Relaxed structures: CuGa5Te8

One point defect at a time was put into CuGa5Te8: Ga vacancy (site 1 of 4); Ga vacancy (site 3 of 4); Te vacancy (site 3 of 4). The perfect cell has 42 atoms. Its lattice was held, and the atoms relaxed.

CuGa5Te8 (C2), relaxed in r2SCAN:
{"group": "C2", "cell": {"a": 8.466, "b": 11.886, "c": 8.473, "beta": 90.1}, "sites": [["Cu", "2a", 0, 0.9999, 0], ["Ga", "2a", 0, 0.5109, 0], ["Ga", "2b", 0, 0.5002, 0.5], ["Ga", "2b", 0, 0.9894, 0.5], ["Ga", "4c", 0.2367, 0.7501, 0.2465], ["Te", "4c", 0.0098, 0.3671, 0.2478], ["Te", "4c", 0.0195, 0.8707, 0.757], ["Te", "4c", 0.2422, 0.1305, 0.0118], ["Te", "4c", 0.2472, 0.1319, 0.484]]}

CuGa5Te8 (C2), relaxed in PBEsol:
{"group": "C2", "cell": {"a": 8.349, "b": 11.741, "c": 8.361, "beta": 90.08}, "sites": [["Cu", "2a", 0, 0.9998, 0], ["Ga", "2a", 0, 0.51, 0], ["Ga", "2b", 0, 0.5003, 0.5], ["Ga", "2b", 0, 0.9903, 0.5], ["Ga", "4c", 0.2367, 0.7502, 0.2471], ["Te", "4c", 0.0164, 0.3638, 0.2477], ["Te", "4c", 0.0261, 0.869, 0.7586], ["Te", "4c", 0.2405, 0.1324, 0.0174], ["Te", "4c", 0.247, 0.1351, 0.4767]]}

A neutral Ga vacancy (site 1 of 4) in CuGa5Te8 (C2), 42-atom cell, relaxed in r2SCAN:
{"group": "C2", "cell": {"a": 18.955, "b": 11.886, "c": 11.967, "beta": 108.45}, "sites": [["Cu", "2b", 0, 0.3331, 0.5], ["Cu", "4c", 0.1649, 0.8393, 0.8289], ["Ga", "2a", 0, 0.3371, 0], ["Ga", "2a", 0, 0.8251, 0], ["Ga", "4c", 0.0017, 0.0785, 0.7403], ["Ga", "4c", 0.165, 0.3426, 0.8308], ["Ga", "4c", 0.166, 0.3244, 0.334], ["Ga", "4c", 0.1664, 0.8258, 0.335], ["Ga", "4c", 0.1666, 0.5834, 0.0781], ["Ga", "4c", 0.1669, 0.5881, 0.5832], ["Te", "4c", 0.0768, 0.4665, 0.664], ["Te", "4c", 0.0782, 0.7094, 0.4144], ["Te", "4c", 0.0785, 0.4693, 0.1752], ["Te", "4c", 0.0822, 0.7052, 0.9041], ["Te", "4c", 0.0858, 0.9544, 0.6597], ["Te", "4c", 0.0858, 0.2021, 0.4297], ["Te", "4c", 0.0871, 0.2026, 0.924], ["Te", "4c", 0.0879, 0.9634, 0.162], ["Te", "4c", 0.2411, 0.197, 0.7405], ["Te", "4c", 0.2428, 0.9628, 0.0007], ["Te", "4c", 0.2451, 0.9632, 0.5058], ["Te", "4c", 0.247, 0.2044, 0.2368]]}

A neutral Ga vacancy (site 1 of 4) in CuGa5Te8 (C2), 42-atom cell, relaxed in PBEsol:
{"group": "C2", "cell": {"a": 18.7, "b": 11.741, "c": 11.807, "beta": 108.48}, "sites": [["Cu", "2b", 0, 0.333, 0.5], ["Cu", "4c", 0.1652, 0.8376, 0.8272], ["Ga", "2a", 0, 0.3368, 0], ["Ga", "2a", 0, 0.8252, 0], ["Ga", "4c", 0.0022, 0.077, 0.7386], ["Ga", "4c", 0.1656, 0.3251, 0.3339], ["Ga", "4c", 0.1657, 0.3425, 0.8308], ["Ga", "4c", 0.1661, 0.8272, 0.3346], ["Ga", "4c", 0.1661, 0.5892, 0.5826], ["Ga", "4c", 0.1663, 0.5835, 0.0781], ["Te", "4c", 0.0738, 0.7136, 0.4143], ["Te", "4c", 0.0739, 0.4687, 0.665], ["Te", "4c", 0.076, 0.4726, 0.1779], ["Te", "4c", 0.0805, 0.7033, 0.8986], ["Te", "4c", 0.0845, 0.9489, 0.6524], ["Te", "4c", 0.0877, 0.1998, 0.4355], ["Te", "4c", 0.0894, 0.1992, 0.9269], ["Te", "4c", 0.0897, 0.9673, 0.1598], ["Te", "4c", 0.2392, 0.1939, 0.7351], ["Te", "4c", 0.2397, 0.964, 0.9997], ["Te", "4c", 0.2434, 0.9671, 0.5087], ["Te", "4c", 0.2452, 0.2019, 0.2323]]}

A neutral Ga vacancy (site 3 of 4) in CuGa5Te8 (C2), 42-atom cell, relaxed in r2SCAN:
{"group": "C2", "cell": {"a": 18.955, "b": 11.886, "c": 11.967, "beta": 108.45}, "sites": [["Cu", "2a", 0, 0.6675, 0], ["Cu", "4c", 0.1678, 0.1668, 0.3359], ["Ga", "2a", 0, 0.1713, 0], ["Ga", "2b", 0, 0.1578, 0.5], ["Ga", "4c", 0.0046, 0.423, 0.247], ["Ga", "4c", 0.1643, 0.6653, 0.8297], ["Ga", "4c", 0.1644, 0.9114, 0.5828], ["Ga", "4c", 0.1647, 0.1675, 0.8316], ["Ga", "4c", 0.1658, 0.6704, 0.3373], ["Ga", "4c", 0.1684, 0.9161, 0.0918], ["Te", "4c", 0.0765, 0.7968, 0.1683], ["Te", "4c", 0.0778, 0.0301, 0.9065], ["Te", "4c", 0.0778, 0.7877, 0.6627], ["Te", "4c", 0.0816, 0.0355, 0.4059], ["Te", "4c", 0.085, 0.542, 0.4247], ["Te", "4c", 0.0851, 0.3011, 0.6603], ["Te", "4c", 0.0863, 0.5384, 0.9292], ["Te", "4c", 0.0905, 0.2937, 0.1659], ["Te", "4c", 0.2418, 0.2997, 0.5008], ["Te", "4c", 0.2443, 0.2993, 0.0045], ["Te", "4c", 0.2457, 0.5366, 0.2414], ["Te", "4c", 0.2463, 0.5384, 0.7362]]}

A neutral Ga vacancy (site 3 of 4) in CuGa5Te8 (C2), 42-atom cell, relaxed in PBEsol:
{"group": "C2", "cell": {"a": 18.7, "b": 11.741, "c": 11.807, "beta": 108.48}, "sites": [["Cu", "2a", 0, 0.6677, 0], ["Cu", "4c", 0.1676, 0.1666, 0.336], ["Ga", "2a", 0, 0.1709, 0], ["Ga", "2b", 0, 0.1582, 0.5], ["Ga", "4c", 0.0041, 0.4234, 0.248], ["Ga", "4c", 0.1636, 0.6644, 0.8289], ["Ga", "4c", 0.1639, 0.9108, 0.5817], ["Ga", "4c", 0.1652, 0.1674, 0.8321], ["Ga", "4c", 0.1661, 0.6708, 0.3396], ["Ga", "4c", 0.168, 0.916, 0.0921], ["Te", "4c", 0.0738, 0.7979, 0.1701], ["Te", "4c", 0.0738, 0.7857, 0.6585], ["Te", "4c", 0.0755, 0.0268, 0.9016], ["Te", "4c", 0.0797, 0.0334, 0.4002], ["Te", "4c", 0.0827, 0.5453, 0.4305], ["Te", "4c", 0.0878, 0.5363, 0.934], ["Te", "4c", 0.088, 0.3043, 0.6578], ["Te", "4c", 0.093, 0.296, 0.1658], ["Te", "4c", 0.2386, 0.3027, 0.5014], ["Te", "4c", 0.2432, 0.3021, 0.0079], ["Te", "4c", 0.2432, 0.5334, 0.2383], ["Te", "4c", 0.2445, 0.5364, 0.7307]]}

A neutral Te vacancy (site 3 of 4) in CuGa5Te8 (C2), 42-atom cell, relaxed in r2SCAN:
41
Lattice="4.238 -5.9432 8.4774 4.238 5.9432 8.4774 -8.4612 0 8.4633" pbc="T T T"
Ga 0 0.132 4.166
Te 2.068 -1.589 4.332
Te -0.194 1.602 6.305
Ga 2.062 2.905 6.447
Cu -0.521 0.315 8.416
Ga -4.271 -0.124 8.51
Te -2.104 -1.605 8.594
Te 2.181 4.394 8.597
Ga 3.925 -0.688 8.829
Ga 2.599 -2.596 10.278
Te 4.521 -4.408 10.474
Te 0.167 -4.181 10.489
Te 0.188 1.54 10.5
Ga -1.994 2.996 10.541
Te 4.154 1.449 10.614
Te -4.293 1.584 10.646
Te 2.147 4.391 12.545
Ga 0.094 -5.81 12.632
Te -2.072 -1.596 12.567
Ga 0.026 0.098 12.681
Te 2.155 -1.562 12.757
Ga -4.22 -0.04 12.779
Ga 4.291 0.017 12.818
Te -2.055 4.47 12.791
Te -0.177 1.53 14.842
Ga 1.985 2.984 14.828
Te -4.378 -4.392 14.887
Te 0.113 -4.357 14.875
Ga -2.192 -2.984 14.863
Te 4.337 1.648 14.903
Te -4.31 1.226 15.123
Te 2.078 -1.496 16.839
Te -2.18 4.345 16.813
Cu -0.008 0.02 16.926
Cu -4.211 5.917 16.92
Te -2.031 -1.587 17.043
Ga 4.269 -0.056 16.991
Te 0.174 1.531 18.997
Ga -2.028 2.909 19.001
Te -2.042 -1.592 21.112
Ga 0.017 0.132 21.18

A neutral Te vacancy (site 3 of 4) in CuGa5Te8 (C2), 42-atom cell, relaxed in PBEsol:
41
Lattice="4.1781 -5.8703 8.3646 4.1781 5.8703 8.3646 -8.3452 0 8.3526" pbc="T T T"
Ga -0.001 0.12 4.102
Te 2.038 -1.606 4.31
Te -0.238 1.603 6.227
Ga 2.041 2.866 6.362
Cu -0.501 0.306 8.32
Ga -4.207 -0.106 8.403
Te -2.056 -1.61 8.537
Te 2.164 4.321 8.533
Ga 3.826 -0.677 8.708
Ga 2.53 -2.568 10.139
Te 4.505 -4.331 10.318
Te 0.121 -4.085 10.354
Te 0.246 1.545 10.354
Ga -1.966 2.956 10.393
Te 4.05 1.464 10.466
Te -4.291 1.608 10.512
Te -2.039 -1.613 12.341
Te 2.116 4.294 12.325
Ga 0.102 -5.736 12.471
Ga 0.03 0.089 12.518
Te 2.121 -1.589 12.642
Ga -4.157 -0.041 12.61
Ga 4.233 0.009 12.648
Te -2.022 4.389 12.665
Ga 1.95 2.946 14.635
Te -4.375 -4.32 14.7
Te 0.164 -4.26 14.688
Ga -2.168 -2.944 14.663
Te -0.243 1.535 14.66
Te 4.324 1.664 14.704
Te -4.203 1.216 14.956
Te -2.16 4.277 16.53
Te 2.026 -1.494 16.556
Cu -0.021 0.022 16.696
Cu -4.154 5.848 16.693
Ga 4.202 -0.047 16.762
Te -2.003 -1.582 16.867
Te 0.231 1.531 18.726
Ga -1.995 2.872 18.735
Te -2.012 -1.615 20.776
Ga 0.013 0.123 20.893
